Relaxed structures from a DFT study of Ta(NMe2)5 adsorbed on β-Si3N4(0001) with 6.0 NH2 and 6.0 NH per nm²

They can include metastable forms and reference structures, such as a clean host or a free molecule. Learned potentials proposed many of the starting structures, and made any amorphous part.

A slab (C10H75N74Si45Ta), relaxed in r2SCAN+rVV10 with the first 60 atoms held:
205
Lattice="13.1581 0 0 -6.5791 11.3953 0 0 0 33" pbc="T T F"
H 10.907 0.976 5
H 6.859 1.361 5
H 1.971 1.461 5
H 4.328 4.775 5
H 0.28 5.159 5
H 8.55 5.26 5
H -2.251 8.573 5
H 6.859 8.957 5
H 1.971 9.058 5
H 4.546 1.866 5.36
H -0.657 2.727 5.36
H 9.268 3.005 5.359
H -2.033 5.664 5.36
H 5.922 6.525 5.36
H 2.689 6.803 5.359
H 4.546 9.463 5.36
H -0.657 10.323 5.36
H -3.89 10.602 5.359
N 8.772 0 6.197
Si 10.487 0.212 6.197
Si 7.731 1.379 6.197
Si 1.52 2.207 6.197
N -0.203 2.392 6.197
N 4.609 2.426 6.197
N 8.752 2.779 6.197
N 2.193 3.798 6.197
Si 3.908 4.011 6.197
Si 1.152 5.177 6.197
Si 8.099 6.006 6.197
N -1.97 6.225 6.197
N 6.376 6.191 6.197
N 2.173 6.577 6.197
N -4.386 7.597 6.197
Si -2.672 7.809 6.197
Si 7.731 8.975 6.197
Si 1.52 9.804 6.197
N -0.203 9.989 6.197
N 4.609 10.023 6.197
N -4.406 10.375 6.197
N 4.386 0 7.649
N 10.985 1.02 7.649
N 1.97 1.372 7.649
N 6.782 1.406 7.649
Si 5.059 1.591 7.649
Si -1.152 2.42 7.649
Si 9.251 3.586 7.649
N -2.193 3.799 7.649
N 4.406 4.818 7.649
N 0.203 5.205 7.649
N 8.549 5.171 7.649
Si -1.52 5.389 7.649
Si 5.427 6.218 7.649
Si 2.672 7.384 7.649
N 4.386 7.597 7.649
N -2.173 8.617 7.649
N 1.97 8.969 7.649
N 6.782 9.003 7.649
Si 5.059 9.188 7.649
Si -1.152 10.017 7.649
Si -3.908 11.183 7.649
N 8.772 0 9.133
Si 10.493 0.2 9.102
Si 7.738 1.391 9.103
Si 1.505 2.208 9.101
N -0.219 2.392 9.094
N 4.618 2.412 9.095
N 8.76 2.792 9.095
N 2.193 3.798 9.133
Si 3.914 3.998 9.102
Si 1.159 5.189 9.102
Si 8.085 6.006 9.103
N -1.961 6.212 9.095
N 6.36 6.189 9.095
N 2.181 6.59 9.094
N -4.386 7.597 9.132
Si -2.664 7.798 9.102
Si 7.738 8.987 9.102
Si 1.506 9.804 9.102
N -0.219 9.989 9.096
N 4.617 10.01 9.095
N -4.398 10.388 9.095
N 10.992 1.002 10.556
N 1.95 1.374 10.555
N 6.796 1.423 10.56
Si 5.076 1.587 10.557
Si -1.166 2.41 10.553
Si 9.246 3.601 10.557
N -2.194 3.8 10.645
N 4.412 4.799 10.557
N 0.216 5.219 10.556
N 8.53 5.174 10.557
Si -1.504 5.386 10.556
Si 5.416 6.206 10.557
Si 2.667 7.399 10.555
N 4.386 7.595 10.647
N -2.166 8.599 10.558
N 1.951 8.972 10.556
N 6.795 9.016 10.557
Si 5.075 9.182 10.556
Si -1.161 10.005 10.559
Si -3.912 11.197 10.556
N 4.386 0 10.651
N -0.159 2.432 11.932
N 4.55 2.449 11.937
N 8.761 2.722 11.94
N -2.017 6.249 11.939
N 6.422 6.219 11.938
N 2.178 6.517 11.934
N -0.155 10.02 11.941
N 4.56 10.045 11.937
N -4.402 10.317 11.936
Si 10.481 0.225 12.02
Si 7.728 1.363 12.025
Si 1.532 2.209 12.015
Si 3.894 4.026 12.02
Si 1.143 5.16 12.02
Si 8.116 6.006 12.02
Si -2.682 7.822 12.02
Si 7.723 8.957 12.02
Si 1.54 9.804 12.022
N 8.775 -0.001 12.192
N 2.191 3.796 12.189
N -4.386 7.596 12.185
H 4.113 1.812 12.604
H 9.516 2.681 12.624
H -0.496 3.114 12.611
H -2.435 5.616 12.621
H 2.936 6.473 12.615
H 6.082 6.894 12.621
H 4.139 9.412 12.617
H -3.646 10.271 12.619
H -0.488 10.705 12.619
N 10.946 1.125 13.42
N 6.709 1.312 13.417
N 2.076 1.359 13.418
N 4.34 4.931 13.424
N 0.143 5.094 13.428
N 8.677 5.174 13.429
N -2.239 8.724 13.429
N 6.723 8.89 13.428
N 2.102 8.955 13.416
H 1.759 0.406 13.524
H 11.929 1.344 13.508
H 6.025 2.053 13.495
H 1.797 7.999 13.531
H 8.366 4.223 13.563
H 5.322 5.131 13.557
H -0.525 5.839 13.563
H -1.257 8.927 13.556
H 6.051 9.632 13.561
H 10.573 0.769 14.29
H 7.162 1.138 14.304
H 1.977 1.878 14.28
H 3.907 4.619 14.281
H 0.638 4.879 14.283
H 8.602 5.708 14.283
H -2.662 8.392 14.285
H 7.216 8.676 14.284
H 2.044 9.472 14.281
H -1.852 11.388 14.738
H 4.196 2.33 14.977
H 8.792 0.084 15.066
H 6.968 3.129 15.538
C -1.942 11.289 15.826
H 1.023 10.581 16.022
H 9.886 2.064 16.085
C 4.177 2.23 16.07
H 6.603 4.756 16.135
H -2.989 11.036 16.052
C 1.925 11.193 16.09
H 8.257 4.129 16.224
H -1.313 10.46 16.154
C 7.198 3.849 16.325
H 3.131 2.058 16.368
N 5.023 1.128 16.496
H 4.51 3.168 16.513
H 2.734 10.554 16.48
N 8.274 0.968 16.91
C 9.504 1.718 17.058
H 10.297 1.103 17.514
N 6.902 3.31 17.642
H 9.352 2.591 17.692
Ta 6.482 1.321 17.819
H 1.255 9.055 18.391
H -1.233 9.159 18.548
N 0.078 10.809 18.515
H 8.281 4.611 18.571
H 6.616 5.195 18.552
H 2.154 10.568 18.64
C 7.231 4.288 18.654
H -2.017 10.737 18.742
H 4.348 3.191 18.793
C 1.239 10.035 18.892
C -1.128 10.157 18.997
N 5.688 1.798 19.624
H 7.081 3.877 19.65
C 4.644 2.792 19.764
H 1.248 9.834 19.975
H -1.113 10.023 20.088
H 3.754 2.353 20.238
H 4.955 3.642 20.391
H 6.86 0.538 20.821
C 6.117 1.33 20.922
H 5.271 0.939 21.506
H 6.565 2.139 21.52

A slab (C10H75N74Si45Ta), relaxed in r2SCAN+rVV10 with the first 60 atoms held:
205
Lattice="13.1581 0 0 -6.5791 11.3953 0 0 0 33" pbc="T T F"
H 10.907 0.976 5
H 6.859 1.361 5
H 1.971 1.461 5
H 4.328 4.775 5
H 0.28 5.159 5
H 8.55 5.26 5
H -2.251 8.573 5
H 6.859 8.957 5
H 1.971 9.058 5
H 4.546 1.866 5.36
H -0.657 2.727 5.36
H 9.268 3.005 5.359
H -2.033 5.664 5.36
H 5.922 6.525 5.36
H 2.689 6.803 5.359
H 4.546 9.463 5.36
H -0.657 10.323 5.36
H -3.89 10.602 5.359
N 8.772 0 6.197
Si 10.487 0.212 6.197
Si 7.731 1.379 6.197
Si 1.52 2.207 6.197
N -0.203 2.392 6.197
N 4.609 2.426 6.197
N 8.752 2.779 6.197
N 2.193 3.798 6.197
Si 3.908 4.011 6.197
Si 1.152 5.177 6.197
Si 8.099 6.006 6.197
N -1.97 6.225 6.197
N 6.376 6.191 6.197
N 2.173 6.577 6.197
N -4.386 7.597 6.197
Si -2.672 7.809 6.197
Si 7.731 8.975 6.197
Si 1.52 9.804 6.197
N -0.203 9.989 6.197
N 4.609 10.023 6.197
N -4.406 10.375 6.197
N 4.386 0 7.649
N 10.985 1.02 7.649
N 1.97 1.372 7.649
N 6.782 1.406 7.649
Si 5.059 1.591 7.649
Si -1.152 2.42 7.649
Si 9.251 3.586 7.649
N -2.193 3.799 7.649
N 4.406 4.818 7.649
N 0.203 5.205 7.649
N 8.549 5.171 7.649
Si -1.52 5.389 7.649
Si 5.427 6.218 7.649
Si 2.672 7.384 7.649
N 4.386 7.597 7.649
N -2.173 8.617 7.649
N 1.97 8.969 7.649
N 6.782 9.003 7.649
Si 5.059 9.188 7.649
Si -1.152 10.017 7.649
Si -3.908 11.183 7.649
N 8.772 0 9.131
Si 10.494 0.201 9.102
Si 7.738 1.39 9.101
Si 1.506 2.207 9.102
N -0.219 2.392 9.095
N 4.616 2.413 9.095
N 8.76 2.792 9.094
N 2.193 3.798 9.132
Si 3.914 3.999 9.102
Si 1.159 5.189 9.102
Si 8.085 6.007 9.102
N -1.962 6.211 9.095
N 6.361 6.191 9.094
N 2.181 6.591 9.095
N -4.386 7.597 9.132
Si -2.665 7.797 9.102
Si 7.738 8.988 9.102
Si 1.506 9.805 9.102
N -0.219 9.989 9.095
N 4.618 10.01 9.096
N -4.399 10.389 9.095
N 10.991 1.003 10.556
N 1.949 1.375 10.558
N 6.793 1.419 10.555
Si 5.074 1.588 10.557
Si -1.162 2.409 10.558
Si 9.247 3.601 10.556
N -2.193 3.798 10.649
N 4.41 4.803 10.553
N 0.217 5.219 10.558
N 8.533 5.174 10.555
Si -1.503 5.385 10.557
Si 5.416 6.208 10.555
Si 2.667 7.401 10.557
N 4.386 7.598 10.65
N -2.167 8.598 10.557
N 1.951 8.973 10.557
N 6.795 9.018 10.557
Si 5.075 9.185 10.558
Si -1.164 10.005 10.557
Si -3.912 11.198 10.557
N 4.385 0 10.652
N -0.156 2.428 11.942
N 4.563 2.457 11.938
N 8.751 2.725 11.937
N -2.012 6.248 11.941
N 6.425 6.218 11.935
N 2.174 6.528 11.94
N -0.16 10.015 11.941
N 4.561 10.051 11.942
N -4.397 10.311 11.939
Si 10.471 0.229 12.017
Si 7.723 1.363 12.017
Si 1.54 2.214 12.021
Si 3.899 4.03 12.018
Si 1.146 5.166 12.021
Si 8.118 6.004 12.019
Si -2.678 7.819 12.02
Si 7.725 8.952 12.018
Si 1.535 9.804 12.02
N 2.194 3.804 12.184
N -4.383 7.592 12.184
N 2.189 11.394 12.18
H 4.13 1.828 12.615
H 9.507 2.677 12.62
H -0.49 3.123 12.61
H -2.428 5.615 12.623
H 2.933 6.479 12.62
H 6.085 6.893 12.62
H 4.136 9.418 12.619
H -3.625 10.241 12.603
H -0.497 10.696 12.62
N 10.904 1.145 13.417
N 6.719 1.293 13.422
N 2.116 1.362 13.402
N 4.341 4.941 13.417
N 0.15 5.091 13.434
N 8.677 5.172 13.428
N -2.243 8.725 13.427
N 6.72 8.876 13.423
N 2.098 8.976 13.43
H 1.875 0.383 13.462
H 11.881 1.376 13.524
H 6.051 2.039 13.552
H 8.362 4.222 13.564
H 5.321 5.142 13.552
H -0.513 5.84 13.578
H 1.791 8.024 13.565
H -1.265 8.938 13.564
H 6.042 9.614 13.55
H 10.507 0.809 14.283
H 7.204 1.073 14.28
H 2.032 1.815 14.301
H 3.905 4.628 14.272
H 0.657 4.876 14.282
H 8.614 5.709 14.282
H -2.679 8.412 14.283
H 7.215 8.674 14.281
H 2.031 9.513 14.283
H 4.324 0.281 14.736
H 0.112 0.166 14.858
H -0.111 2.586 15.135
H -3.509 10.76 15.58
H 2.871 3.197 15.678
C -2.545 11.257 15.707
C 0.142 0.066 15.95
H 5.614 1.974 15.978
H -1.803 10.484 15.961
C -0.079 2.433 16.223
H -5.844 10.581 16.198
H 5.69 11.291 16.295
H 4.15 4.153 16.443
H 2.497 4.783 16.389
C 3.09 3.863 16.515
N 0.706 1.257 16.565
H -1.118 2.328 16.566
N 3.957 0.898 16.721
H 0.345 3.326 16.682
C 5.249 1.518 16.911
H 6.008 0.782 17.223
H 5.2 2.294 17.675
Ta 2.269 1.246 17.79
N 2.792 3.224 17.783
H -3.219 8.854 17.869
H -2.169 10.264 18.126
N -4.214 10.67 18.306
H 7.51 9.124 18.35
C -3.086 9.779 18.452
H 4.231 4.407 18.773
H 6.896 10.723 18.805
C 3.176 4.104 18.864
H 2.583 5.03 18.863
C -5.401 10.057 18.878
H 0.256 3.055 19.065
H -2.957 9.471 19.502
N 1.63 1.589 19.685
H 3.047 3.611 19.825
H -5.26 9.802 19.938
C 0.619 2.582 19.979
H -0.24 2.12 20.487
H 0.991 3.38 20.64
H 2.87 0.221 20.674
C 2.161 1.018 20.9
H 1.36 0.601 21.53
H 2.683 1.772 21.512

A slab (C10H75N74Si45Ta), relaxed in r2SCAN+rVV10 with the first 60 atoms held:
205
Lattice="13.1581 0 0 -6.5791 11.3953 0 0 0 33" pbc="T T F"
H 10.907 0.976 5
H 6.859 1.361 5
H 1.971 1.461 5
H 4.328 4.775 5
H 0.28 5.159 5
H 8.55 5.26 5
H -2.251 8.573 5
H 6.859 8.957 5
H 1.971 9.058 5
H 4.546 1.866 5.36
H -0.657 2.727 5.36
H 9.268 3.005 5.359
H -2.033 5.664 5.36
H 5.922 6.525 5.36
H 2.689 6.803 5.359
H 4.546 9.463 5.36
H -0.657 10.323 5.36
H -3.89 10.602 5.359
N 8.772 0 6.197
Si 10.487 0.212 6.197
Si 7.731 1.379 6.197
Si 1.52 2.207 6.197
N -0.203 2.392 6.197
N 4.609 2.426 6.197
N 8.752 2.779 6.197
N 2.193 3.798 6.197
Si 3.908 4.011 6.197
Si 1.152 5.177 6.197
Si 8.099 6.006 6.197
N -1.97 6.225 6.197
N 6.376 6.191 6.197
N 2.173 6.577 6.197
N -4.386 7.597 6.197
Si -2.672 7.809 6.197
Si 7.731 8.975 6.197
Si 1.52 9.804 6.197
N -0.203 9.989 6.197
N 4.609 10.023 6.197
N -4.406 10.375 6.197
N 4.386 0 7.649
N 10.985 1.02 7.649
N 1.97 1.372 7.649
N 6.782 1.406 7.649
Si 5.059 1.591 7.649
Si -1.152 2.42 7.649
Si 9.251 3.586 7.649
N -2.193 3.799 7.649
N 4.406 4.818 7.649
N 0.203 5.205 7.649
N 8.549 5.171 7.649
Si -1.52 5.389 7.649
Si 5.427 6.218 7.649
Si 2.672 7.384 7.649
N 4.386 7.597 7.649
N -2.173 8.617 7.649
N 1.97 8.969 7.649
N 6.782 9.003 7.649
Si 5.059 9.188 7.649
Si -1.152 10.017 7.649
Si -3.908 11.183 7.649
N 8.773 0 9.132
Si 10.493 0.2 9.102
Si 7.738 1.39 9.102
Si 1.506 2.208 9.101
N -0.219 2.391 9.095
N 4.617 2.413 9.095
N 8.76 2.791 9.094
N 2.193 3.798 9.131
Si 3.914 3.999 9.102
Si 1.159 5.189 9.102
Si 8.085 6.007 9.102
N -1.962 6.211 9.095
N 6.36 6.191 9.095
N 2.181 6.591 9.095
N -4.387 7.598 9.132
Si -2.665 7.797 9.103
Si 7.737 8.988 9.102
Si 1.506 9.805 9.102
N -0.219 9.988 9.095
N 4.617 10.01 9.095
N -4.398 10.389 9.095
N 4.386 0 10.649
N 10.991 1.002 10.557
N 1.952 1.375 10.556
N 6.793 1.418 10.555
Si 5.074 1.587 10.556
Si -1.162 2.408 10.558
Si 9.247 3.601 10.555
N -2.192 3.797 10.649
N 4.411 4.803 10.555
N 0.216 5.219 10.557
N 8.534 5.174 10.553
Si -1.504 5.385 10.557
Si 5.417 6.207 10.557
Si 2.667 7.401 10.557
N -2.167 8.598 10.558
N 1.95 8.973 10.557
N 6.795 9.021 10.558
Si 5.075 9.185 10.557
Si -1.164 10.004 10.557
Si -3.912 11.198 10.557
N 4.387 7.598 10.651
N -0.155 2.421 11.941
N 4.563 2.455 11.937
N 8.752 2.722 11.934
N -2.013 6.248 11.941
N 6.425 6.217 11.938
N 2.174 6.528 11.941
N -0.161 10.013 11.942
N 4.549 10.048 11.939
N -4.397 10.317 11.941
Si 10.47 0.23 12.018
Si 7.72 1.363 12.019
Si 1.542 2.214 12.015
Si 3.899 4.027 12.018
Si 1.144 5.165 12.02
Si 8.12 6.004 12.018
Si -2.678 7.82 12.021
Si 7.727 8.955 12.021
Si 1.533 9.805 12.02
N 8.767 -0.001 12.184
N 2.194 3.804 12.18
N -4.382 7.594 12.185
H 4.144 1.824 12.62
H 9.506 2.679 12.619
H -0.489 3.108 12.617
H -2.434 5.615 12.621
H 2.932 6.479 12.621
H 6.096 6.906 12.615
H 4.102 9.415 12.603
H -3.627 10.257 12.607
H -0.502 10.69 12.624
N 10.907 1.139 13.421
N 6.72 1.295 13.428
N 2.119 1.38 13.414
N 4.341 4.93 13.423
N 0.146 5.09 13.43
N 8.685 5.164 13.417
N -2.243 8.719 13.434
N 6.702 8.886 13.401
N 2.1 8.976 13.428
H 1.827 0.419 13.519
H 11.884 1.362 13.544
H 8.37 4.214 13.548
H 5.974 9.583 13.463
H 6.054 2.042 13.563
H 5.321 5.136 13.552
H -0.526 5.832 13.566
H 1.796 8.024 13.568
H -1.263 8.919 13.576
H 10.49 0.81 14.281
H 7.217 1.083 14.282
H 2.022 1.891 14.281
H 3.909 4.62 14.283
H 0.644 4.879 14.283
H 8.624 5.695 14.273
H -2.683 8.39 14.283
H 7.13 8.721 14.301
H 2.046 9.513 14.283
H 4.705 7.532 14.781
H 6.623 11.248 14.852
H -4.297 10.227 15.033
H 4.568 9.081 15.622
H 7.999 7.336 15.655
C 4.522 7.998 15.758
C 6.581 11.284 15.948
H 5.584 5.581 15.987
H 3.491 7.743 16.05
C -4.397 10.306 16.123
H 0.382 0.872 16.262
H -3.577 6.899 16.338
H 5.538 11.208 16.254
H 8.227 5.767 16.445
H -3.963 11.271 16.421
C 8.492 6.835 16.491
N -5.789 10.211 16.532
H -3.807 9.51 16.577
N 5.495 7.551 16.739
C 5.398 6.122 16.928
H 4.393 5.825 17.269
H 6.119 5.776 17.67
N 8.111 7.431 17.756
Ta 6.644 8.856 17.788
H 2.8 9.68 18.008
H 3.557 8.089 18.23
H 10.774 0.298 18.441
N 4.884 9.702 18.375
C 3.572 9.124 18.562
H 12.487 0.088 18.845
H 8.47 5.623 18.784
C 8.727 6.692 18.837
H -3.334 6.753 18.794
H -3.924 9.811 18.917
C 4.918 11.037 18.947
H 3.276 9.149 19.623
N 7.331 9.291 19.647
H 8.395 7.073 19.8
C -4.459 9.715 19.863
H 4.658 11.033 20.015
H -4.432 10.691 20.368
H -3.894 9.011 20.494
H 5.597 8.854 20.735
C 6.643 9.112 20.903
H 7.096 8.311 21.509
H 6.68 10.027 21.514

A slab (C10H75N74Si45Ta), relaxed in r2SCAN+rVV10 with the first 60 atoms held:
205
Lattice="13.1581 0 0 -6.5791 11.3953 0 0 0 33" pbc="T T F"
H 10.907 0.976 5
H 6.859 1.361 5
H 1.971 1.461 5
H 4.328 4.775 5
H 0.28 5.159 5
H 8.55 5.26 5
H -2.251 8.573 5
H 6.859 8.957 5
H 1.971 9.058 5
H 4.546 1.866 5.36
H -0.657 2.727 5.36
H 9.268 3.005 5.359
H -2.033 5.664 5.36
H 5.922 6.525 5.36
H 2.689 6.803 5.359
H 4.546 9.463 5.36
H -0.657 10.323 5.36
H -3.89 10.602 5.359
N 8.772 0 6.197
Si 10.487 0.212 6.197
Si 7.731 1.379 6.197
Si 1.52 2.207 6.197
N -0.203 2.392 6.197
N 4.609 2.426 6.197
N 8.752 2.779 6.197
N 2.193 3.798 6.197
Si 3.908 4.011 6.197
Si 1.152 5.177 6.197
Si 8.099 6.006 6.197
N -1.97 6.225 6.197
N 6.376 6.191 6.197
N 2.173 6.577 6.197
N -4.386 7.597 6.197
Si -2.672 7.809 6.197
Si 7.731 8.975 6.197
Si 1.52 9.804 6.197
N -0.203 9.989 6.197
N 4.609 10.023 6.197
N -4.406 10.375 6.197
N 4.386 0 7.649
N 10.985 1.02 7.649
N 1.97 1.372 7.649
N 6.782 1.406 7.649
Si 5.059 1.591 7.649
Si -1.152 2.42 7.649
Si 9.251 3.586 7.649
N -2.193 3.799 7.649
N 4.406 4.818 7.649
N 0.203 5.205 7.649
N 8.549 5.171 7.649
Si -1.52 5.389 7.649
Si 5.427 6.218 7.649
Si 2.672 7.384 7.649
N 4.386 7.597 7.649
N -2.173 8.617 7.649
N 1.97 8.969 7.649
N 6.782 9.003 7.649
Si 5.059 9.188 7.649
Si -1.152 10.017 7.649
Si -3.908 11.183 7.649
N 8.772 0 9.132
Si 10.493 0.201 9.102
Si 7.738 1.39 9.102
Si 1.506 2.208 9.103
N -0.219 2.392 9.095
N 4.617 2.413 9.095
N 8.76 2.792 9.095
N 2.193 3.799 9.134
Si 3.914 3.998 9.102
Si 1.158 5.189 9.104
Si 8.085 6.007 9.101
N -1.961 6.211 9.095
N 6.36 6.191 9.093
N 2.18 6.591 9.095
N -4.386 7.597 9.132
Si -2.665 7.797 9.102
Si 7.737 8.988 9.102
Si 1.506 9.804 9.102
N -0.218 9.989 9.094
N 4.616 10.01 9.095
N -4.399 10.39 9.094
N 4.386 -0.001 10.647
N 10.991 1.003 10.556
N 1.952 1.377 10.558
N 6.795 1.421 10.557
Si 5.075 1.586 10.556
Si -1.162 2.41 10.557
Si 9.247 3.602 10.556
N -2.193 3.8 10.649
N 4.414 4.8 10.556
N 0.218 5.22 10.56
N 8.53 5.175 10.556
Si -1.503 5.386 10.557
Si 5.415 6.209 10.553
Si 2.665 7.399 10.558
N 4.384 7.597 10.647
N -2.167 8.6 10.555
N 1.95 8.972 10.558
N 6.794 9.019 10.556
Si 5.074 9.184 10.556
Si -1.163 10.005 10.555
Si -3.912 11.199 10.555
N -0.156 2.425 11.939
N 4.558 2.447 11.938
N 8.755 2.725 11.939
N 6.424 6.234 11.931
N -2.027 6.252 11.936
N 2.179 6.519 11.942
N -0.158 10.02 11.937
N 4.56 10.048 11.938
N -4.402 10.32 11.936
Si 10.476 0.227 12.018
Si 7.723 1.364 12.02
Si 1.538 2.207 12.023
Si 3.903 4.024 12.02
Si 1.145 5.157 12.027
Si 8.116 6.012 12.015
Si -2.683 7.829 12.019
Si 7.722 8.962 12.019
Si 1.536 9.807 12.02
N 8.772 0.001 12.184
N 2.198 3.796 12.197
N -4.387 7.6 12.186
H 4.139 1.815 12.62
H 9.511 2.679 12.621
H -0.493 3.109 12.617
H -2.457 5.616 12.607
H 2.943 6.471 12.616
H 6.088 6.92 12.607
H 4.144 9.415 12.621
H -3.643 10.271 12.615
H -0.499 10.696 12.62
N 10.917 1.129 13.425
N 6.723 1.296 13.429
N 2.088 1.361 13.427
N 4.38 4.935 13.409
N 0.121 5.093 13.414
N 8.664 5.173 13.426
N -2.245 8.741 13.419
N 6.722 8.894 13.428
N 2.09 8.972 13.429
H 1.78 0.403 13.528
H 8.348 4.221 13.546
H 5.364 5.161 13.473
H -0.566 5.829 13.495
H 11.898 1.338 13.553
H 6.052 2.039 13.56
H 1.768 8.022 13.553
H -1.265 8.942 13.558
H 6.055 9.64 13.564
H 10.498 0.793 14.281
H 7.219 1.087 14.284
H 1.977 1.874 14.29
H 4.025 4.593 14.289
H 0.56 4.912 14.307
H 8.575 5.702 14.282
H -2.683 8.43 14.275
H 7.218 8.68 14.282
H 2.014 9.503 14.286
H -2.234 5.991 14.918
H 2.208 6.276 15.011
H 2.346 3.839 15.054
H -0.61 3.173 15.467
H -0.963 6.884 15.778
C -1.912 6.357 15.902
H -0.191 1.522 15.976
H 9.734 4.205 16.017
H 11.305 2.11 16.13
C 2.074 6.29 16.101
C -0.799 2.407 16.223
C 2.312 3.907 16.152
H -2.661 7.099 16.233
H 1.431 7.13 16.36
H 1.905 2.973 16.538
H 3.346 4.007 16.513
H 3.066 6.46 16.545
N 1.498 5.037 16.571
N -1.787 5.256 16.832
C 10.105 4.575 16.985
H 9.331 5.247 17.392
N -0.494 2.884 17.562
H 10.201 3.727 17.664
Ta -0.055 4.863 17.805
H -1.249 8.592 18.25
H -0.179 0.966 18.396
H 11.302 1.514 18.409
H -2.258 7.137 18.397
C -0.815 1.855 18.525
N -0.2 6.773 18.512
H 1.196 8.344 18.688
C -1.349 7.617 18.751
H 2.026 2.989 18.871
H 1.852 6.726 18.992
C 0.976 7.361 19.13
H -0.692 2.225 19.541
N 0.614 4.344 19.644
C 1.666 3.366 19.83
H -1.469 7.828 19.825
H 0.836 7.515 20.209
H 1.335 2.5 20.424
H 2.519 3.813 20.361
H -0.659 5.564 20.776
C 0.083 4.778 20.916
H -0.398 3.95 21.461
H 0.879 5.166 21.569
